Relaxed point defects in CaSe (R-3m)

Each is one defect in a periodic cell, named by the atoms that it adds and removes. Nearby atoms may have rearranged, and its site needn't be the most stable one. Unless it was free, the lattice is the bulk crystal's, which may come from another functional.

Ca in place of one Se atom (Ca36Se34, charge +3, atomic moments summing to 0.2 μB), loosely relaxed in r2SCAN:
70
Lattice="-8.2846 -7.1747 0 2.0711 -10.762 0 0 -2.3916 17.7702" pbc="T T T"
Se -6.248 -10.736 0.021
Se -8.283 -7.177 0.019
Se -2.058 -3.567 0.026
Ca -4.161 -11.96 1.635
Ca -6.205 -15.528 1.67
Ca -0.003 -11.932 1.677
Ca -6.207 -8.354 1.687
Ca -2.046 -8.35 1.67
Ca -4.149 -4.796 1.661
Ca -0.015 -4.794 1.695
Se -2.169 -13.19 3.429
Se -6.237 -13.131 3.496
Se -4.031 -9.613 3.451
Se 0.018 -9.534 3.512
Se -6.207 -5.957 3.507
Se -2.086 -5.95 3.514
Se 0.005 -2.217 3.943
Ca -0.414 -11.875 5.102
Ca -5.789 -8.29 5.117
Ca -6.191 -15.49 5.229
Ca -4.194 -11.991 5.248
Ca -0.021 -4.892 5.24
Ca -2 -8.323 5.271
Ca -4.172 -4.747 5.253
Se -4.176 -14.372 7.094
Se -6.155 -10.688 7.095
Se -2.145 -10.716 7.095
Se 0.062 -7.208 7.094
Se -4.064 -7.088 7.094
Se -2.147 -3.504 7.094
Ca -0.006 -1.843 7.085
Ca -2.101 -15.51 8.937
Ca -4.19 -11.99 8.941
Ca -2.001 -8.321 8.919
Ca -0.021 -4.891 8.949
Ca -6.191 -15.489 8.963
Ca -0.409 -11.878 9.089
Ca -5.794 -8.291 9.075
Se 0.005 -2.221 10.252
Se -4.136 -16.719 10.686
Se -6.237 -13.13 10.693
Se -4.032 -9.61 10.739
Se 0.017 -9.533 10.68
Se -2.086 -5.949 10.675
Se -2.169 -13.191 10.762
Ca -2.077 -15.562 12.53
Ca -6.207 -15.527 12.522
Ca -0.007 -11.931 12.516
Ca -6.207 -8.357 12.507
Ca -2.046 -8.348 12.522
Ca -0.017 -4.792 12.495
Ca -4.163 -11.958 12.55
Se -6.214 -17.941 14.231
Se 0.012 -14.328 14.224
Se -6.247 -10.743 14.23
Se -4.147 -14.346 14.279
Se -2.066 -10.751 14.264
Se -4.144 -7.177 14.26
Se 0.004 -7.151 14.259
Ca -6.216 -15.532 16.044
Ca -2.065 -15.537 16.045
Ca -0.002 -11.946 16.044
Ca -6.215 -8.368 16.038
Ca -2.07 -8.361 16.048
Ca -0.011 -4.769 16.04
Ca -4.146 -11.951 16.052
Se -4.146 -16.744 17.743
Se -2.061 -13.147 17.762
Se -4.148 -9.57 17.765
Se 0.009 -9.545 17.764

Ca in place of one Se atom (Ca36Se34, charge +1, atomic moments summing to 0.4 μB), relaxed in r2SCAN:
70
Lattice="-8.2846 -7.1747 0 2.0711 -10.762 0 0 -2.3916 17.7702" pbc="T T T"
Se -2.062 -10.763 0.001
Se 2.071 -10.762 0.015
Se -6.233 -10.738 0.02
Se 0.006 -7.147 -0.002
Se -2.054 -3.568 0.019
Ca -6.206 -15.525 1.706
Ca -4.163 -11.963 1.68
Ca 0.01 -11.95 1.732
Ca -6.219 -8.364 1.737
Ca -2.061 -8.35 1.687
Ca -4.142 -4.783 1.682
Ca 0.001 -4.76 1.743
Se -6.24 -13.171 3.515
Se -2.159 -13.174 3.453
Se -4.054 -9.604 3.463
Se -0.004 -9.529 3.478
Se -2.078 -5.952 3.504
Se -6.178 -5.945 3.482
Se 0.004 -2.273 3.799
Ca -0.402 -11.813 5.208
Ca -5.801 -8.233 5.215
Ca -6.184 -15.664 5.319
Ca -4.224 -11.994 5.274
Ca -1.998 -8.326 5.293
Ca -0.008 -4.876 5.28
Ca -4.148 -4.727 5.276
Se -4.163 -14.37 7.096
Se -6.206 -10.749 7.096
Se -2.307 -10.685 7.096
Se 0.074 -7.211 7.096
Se -3.931 -7.048 7.097
Se -2.12 -3.539 7.094
Ca -0.003 -1.745 7.062
Ca -6.187 -15.661 8.878
Ca -2.078 -15.489 8.919
Ca -4.222 -11.994 8.919
Ca -2.004 -8.325 8.904
Ca -0.01 -4.868 8.913
Ca -0.383 -11.816 8.978
Ca -5.823 -8.236 8.976
Se 0.004 -2.277 10.404
Se -4.109 -16.708 10.712
Se -6.241 -13.168 10.677
Se -2.155 -13.17 10.736
Se -4.059 -9.6 10.726
Se -0.008 -9.529 10.715
Se -2.079 -5.951 10.687
Ca -0.002 -4.755 12.447
Ca -6.21 -15.523 12.481
Ca -2.07 -15.545 12.503
Ca -4.164 -11.961 12.506
Ca 0.006 -11.952 12.46
Ca -6.221 -8.366 12.455
Ca -2.064 -8.35 12.501
Se -6.218 -17.936 14.234
Se 0.014 -14.333 14.235
Se -6.231 -10.744 14.233
Se -4.146 -14.34 14.274
Se -2.068 -10.757 14.257
Se -4.149 -7.17 14.259
Se 0 -7.146 14.252
Ca -6.22 -15.529 16.041
Ca -2.064 -15.536 16.048
Ca -0.005 -11.946 16.043
Ca -6.218 -8.364 16.037
Ca -2.072 -8.361 16.048
Ca -0.002 -4.771 16.036
Ca -4.141 -11.95 16.052
Se -4.145 -16.735 17.747
Se -4.154 -9.565 17.766

Se in place of one Ca atom (Ca79Se81, charge +2), relaxed in r2SCAN:
160
Lattice="-16.5692 0 0 -8.2846 -14.3493 0 -8.2846 4.7831 17.7702" pbc="T T T"
Se -10.356 -10.761 -0.001
Se -6.213 -10.761 -0.001
Se -12.427 -7.174 -0.001
Se -8.285 -7.173 0.008
Se -4.143 -7.174 -0.001
Se -14.498 -3.588 -0.001
Se -10.355 -3.587 0.008
Se -6.214 -3.587 0.008
Se -2.072 -3.588 -0.001
Se -12.426 0 -0.001
Se -8.285 0 -0.001
Se -4.143 0 -0.001
Se 0 0 -0.001
Ca -20.713 -11.959 1.72
Ca -16.569 -11.957 1.718
Ca -12.425 -11.959 1.719
Ca -8.284 -11.957 1.726
Ca -18.639 -8.371 1.718
Ca -14.499 -8.372 1.718
Ca -10.356 -8.37 1.722
Ca -6.212 -8.37 1.722
Ca -16.569 -4.781 1.719
Ca -12.427 -4.784 1.722
Ca -8.284 -4.783 1.72
Ca -4.142 -4.783 1.722
Ca -14.496 -1.197 1.726
Ca -10.355 -1.196 1.722
Ca -6.213 -1.195 1.722
Ca -2.072 -1.197 1.726
Se -22.781 -13.152 3.516
Se -18.637 -13.15 3.517
Se -14.502 -13.15 3.517
Se -10.357 -13.152 3.516
Se -20.707 -9.563 3.517
Se -16.569 -9.566 3.513
Se -12.431 -9.564 3.517
Se -18.64 -5.983 3.517
Se -14.499 -5.983 3.516
Se -10.349 -5.975 3.544
Se -6.22 -5.974 3.543
Se -16.569 -2.393 3.516
Se -8.285 -2.398 3.544
Se -8.284 -9.534 3.555
Se -12.4 -2.407 3.555
Se -4.17 -2.407 3.555
Ca -24.854 -11.959 5.295
Ca -20.711 -11.957 5.295
Ca -12.428 -11.957 5.295
Ca -16.57 -11.945 5.304
Ca -22.732 -8.371 5.289
Ca -18.629 -8.377 5.304
Ca -14.51 -8.378 5.304
Ca -10.407 -8.372 5.288
Ca -20.685 -4.827 5.288
Ca -16.57 -4.784 5.295
Ca -12.455 -4.828 5.288
Ca -8.285 -4.783 5.292
Ca -18.639 -1.194 5.295
Ca -14.5 -1.195 5.295
Ca -10.333 -1.151 5.289
Ca -6.239 -1.151 5.289
Se -18.648 -10.766 7.1
Se -14.491 -10.767 7.1
Se -26.912 -10.745 7.089
Se -22.795 -10.745 7.089
Se -20.715 -7.172 7.102
Se -16.569 -7.166 7.1
Se -12.424 -7.173 7.102
Se -18.662 -3.584 7.089
Se -14.477 -3.585 7.089
Se -20.721 -0.02 7.089
Se -16.57 0 7.091
Se -12.419 -0.019 7.089
Se -8.286 -0.005 7.103
Se -24.856 -7.033 7.254
Se -22.905 -3.658 7.259
Se -10.235 -3.66 7.256
Ca -16.57 -11.947 8.883
Ca -22.759 -8.411 8.884
Ca -18.631 -8.376 8.883
Ca -14.508 -8.376 8.883
Ca -10.38 -8.414 8.884
Ca -20.661 -4.782 8.885
Ca -16.569 -4.782 8.885
Ca -12.478 -4.783 8.884
Se -8.285 -4.781 8.886
Ca -18.631 -1.189 8.886
Ca -14.509 -1.189 8.886
Ca -10.382 -1.154 8.884
Ca -6.188 -1.151 8.885
Ca -16.569 2.381 8.886
Ca -12.428 2.392 8.885
Ca -4.142 2.392 8.885
Se -22.905 -5.904 10.513
Se -10.233 -5.907 10.511
Se -8.283 -2.535 10.512
Se -24.853 -9.561 10.667
Se -16.569 -9.566 10.678
Se -20.72 -9.546 10.68
Se -12.418 -9.546 10.681
Se -18.662 -5.98 10.68
Se -14.477 -5.981 10.681
Se -20.714 -2.392 10.668
Se -16.57 -2.399 10.67
Se -12.424 -2.393 10.667
Se -18.647 1.201 10.67
Se -14.491 1.201 10.67
Se -10.344 1.179 10.681
Se -6.227 1.179 10.681
Ca -26.9 -8.415 12.481
Ca -22.806 -8.415 12.48
Ca -18.639 -8.371 12.474
Ca -14.5 -8.371 12.474
Ca -24.854 -4.783 12.479
Ca -16.569 -4.781 12.474
Ca -20.684 -4.738 12.481
Ca -12.454 -4.739 12.481
Ca -22.73 -1.193 12.482
Ca -18.628 -1.187 12.465
Ca -14.511 -1.188 12.465
Ca -10.409 -1.194 12.481
Ca -20.711 2.392 12.474
Ca -16.569 2.379 12.465
Ca -12.428 2.392 12.474
Ca -8.285 2.394 12.474
Se -28.969 -7.159 14.213
Se -24.854 -7.168 14.225
Se -20.739 -7.158 14.213
Se -26.92 -3.591 14.226
Se -22.789 -3.591 14.225
Se -24.855 -0.032 14.213
Se -16.57 -7.173 14.253
Se -18.64 -3.581 14.252
Se -14.499 -3.582 14.252
Se -20.707 -0.001 14.252
Se -16.57 0.001 14.256
Se -12.433 -0.002 14.252
Se -22.782 3.586 14.253
Se -18.636 3.584 14.252
Se -14.503 3.584 14.252
Se -10.358 3.587 14.253
Ca -31.067 -8.369 16.043
Ca -26.926 -8.371 16.047
Ca -22.784 -8.371 16.046
Ca -18.643 -8.369 16.042
Ca -28.998 -4.782 16.047
Ca -24.855 -4.783 16.049
Ca -20.712 -4.782 16.047
Ca -16.569 -4.784 16.049
Ca -26.927 -1.195 16.046
Ca -22.783 -1.195 16.047
Ca -24.855 2.391 16.043
Ca -20.713 2.393 16.05
Ca -12.427 2.393 16.049
Ca -18.639 -1.194 16.051
Ca -14.501 -1.194 16.05
Ca -16.57 2.39 16.05
Se -26.925 -5.978 17.76
Se -22.783 -5.979 17.76
Se -24.854 -2.392 17.76
